Relaxed surfaces of AgPtPS2 (Cmc21)

Miller indices refer to the conventional cell with roughly a = 3.7 Å, b = 17.4 Å, c = 5.8 Å. A slab's termination, or an adsorbate's site, needn't be the most stable one. Unless it was free, the lattice is the bulk crystal's, which may come from another functional.

A (010) slab (4 Ag, 4 P, 4 Pt and 8 S atoms), relaxed in r2SCAN:
20
Lattice="3.6869 0 0 0 5.7553 0 0 0 30.5108" pbc="T T F"
Ag 0 2.974 7.593
S 0 5.304 8.205
S 1.843 2.054 8.977
Pt 1.843 5.606 9.847
P 1.843 3.357 10.624
P 0 0.443 11.233
Pt 0 2.722 11.986
S 0 4.934 12.91
S 1.843 2.163 13.502
Ag 1.843 5.659 14.654
Ag 1.843 2.781 15.857
S 1.843 5.041 17.008
S 0 2.056 17.601
Pt 0 5.6 18.525
P 0 3.321 19.278
P 1.843 0.479 19.886
Pt 1.843 2.729 20.664
S 1.843 4.931 21.533
S 0 2.427 22.306
Ag 0 0.097 22.917

A (001) slab (6 Ag, 6 P, 6 Pt and 12 S atoms), relaxed in r2SCAN with the first 10 atoms held:
30
Lattice="3.6869 0 0 -1.8434 8.6604 0 0 0 30.0605" pbc="T T F"
S 1.843 2.347 12.955
S 1.843 6.91 13.071
Pt 0 5.386 13.617
Ag 0 0.605 13.685
P 1.843 4.014 14.228
S 0 6.313 15.833
S 0 1.751 15.949
Pt 1.843 3.274 16.495
Ag 1.843 8.055 16.562
P 0 4.646 17.105
S 1.843 2.797 7.021
S 1.843 7.037 7.227
Ag 0 0.877 7.635
Pt 0 5.656 8.041
P 1.843 4.204 8.476
S 0 1.817 10.05
S 0 6.419 10.17
Pt 1.843 3.315 10.709
Ag 1.843 8.244 10.946
P 0 4.654 11.353
S 1.843 2.327 18.715
S 1.843 6.955 18.856
Pt 0 5.405 19.356
Ag 0 0.665 19.639
P 1.843 4.006 19.95
S 0 6.136 21.662
Pt 1.843 3.088 22.04
S 0 1.505 22.145
Ag 1.843 7.782 22.06
P 0 4.33 22.758

A (150) slab (10 Ag, 10 P, 10 Pt and 20 S atoms), relaxed in r2SCAN with the first 16 atoms held:
50
Lattice="5.7553 0 0 0 12.6475 0 0 0 26.1411" pbc="T T F"
P 3.374 2.192 10.947
S 4.98 5.11 11.36
Ag 5.709 7.646 11.367
Ag 2.832 8.475 12.249
S 2.102 11.011 12.256
P 0.497 1.282 12.67
Pt 5.642 11.646 12.932
S 2.218 4.175 13.057
S 5.095 9.26 13.084
Pt 2.764 1.789 13.209
P 3.374 12.153 13.471
S 4.98 2.423 13.885
Ag 5.709 4.96 13.892
Ag 2.832 5.788 14.774
S 2.102 8.324 14.781
P 0.497 11.242 15.194
S 2.114 3.975 7.029
Ag 2.841 1.683 7.592
P 0.538 6.602 7.696
S 5.29 1.971 7.936
S 2.242 9.487 7.91
Pt 5.662 4.416 7.954
Pt 2.702 7.191 8.316
P 3.382 4.929 8.416
S 4.976 7.883 8.677
Ag 0.221 10.197 9.107
Ag 3.037 10.907 9.668
S 2.1 0.955 9.818
P 0.5 3.955 10.171
Pt 5.639 1.694 10.383
S 2.207 6.836 10.572
S 5.095 11.948 10.552
Pt 2.757 4.458 10.693
Pt 5.635 8.976 15.448
S 2.217 1.486 15.59
S 5.085 6.599 15.569
Pt 2.762 11.741 15.758
P 3.378 9.479 15.971
S 4.977 12.48 16.323
Ag 0.159 2.528 16.474
Ag 3.099 3.238 17.034
S 2.098 5.552 17.464
P 0.504 8.505 17.725
Pt 5.58 6.244 17.825
S 5.119 3.948 18.231
Pt 2.785 9.019 18.187
S 2.412 11.464 18.206
P 3.416 6.832 18.446
Ag 5.719 11.752 18.549
S 4.992 9.46 19.112

A (130) slab (8 Ag, 8 P, 8 Pt and 16 S atoms), relaxed in r2SCAN with the first 20 atoms held:
40
Lattice="5.7553 0 0 0 10.2756 0 0 0 25.6067" pbc="T T F"
S 2.218 6.816 10.307
P 0.497 3.916 10.643
Ag 5.709 7.781 10.924
S 2.102 0.986 10.959
Pt 2.764 4.54 11.041
Pt 5.642 1.767 11.458
S 4.98 5.321 11.54
Ag 2.832 8.801 11.575
P 3.374 2.391 11.856
S 5.095 9.767 12.192
S 2.218 4.831 13.415
P 0.497 1.932 13.75
Ag 5.709 5.797 14.031
Pt 2.764 2.555 14.149
S 2.102 9.277 14.067
S 4.98 3.337 14.648
Pt 5.642 10.058 14.565
Ag 2.832 6.817 14.683
P 3.374 0.407 14.964
S 5.095 7.783 15.299
S 2.279 8.702 7.176
P 0.566 5.786 7.579
S 2.121 2.976 7.76
Pt 2.716 6.528 8.038
S 4.997 7.264 8.207
Ag 0.234 9.623 8.171
Ag 2.866 0.438 8.427
Pt 5.668 3.745 8.398
P 3.372 4.358 8.717
S 5.083 1.428 9.055
S 2.206 2.894 16.552
P 0.495 10.24 16.89
Pt 2.79 0.578 17.209
Ag 5.744 3.884 17.18
Ag 3.111 4.975 17.436
S 2.119 7.334 17.4
Pt 5.593 8.07 17.569
S 4.999 1.347 17.846
P 3.443 8.812 18.027
S 5.157 5.897 18.431
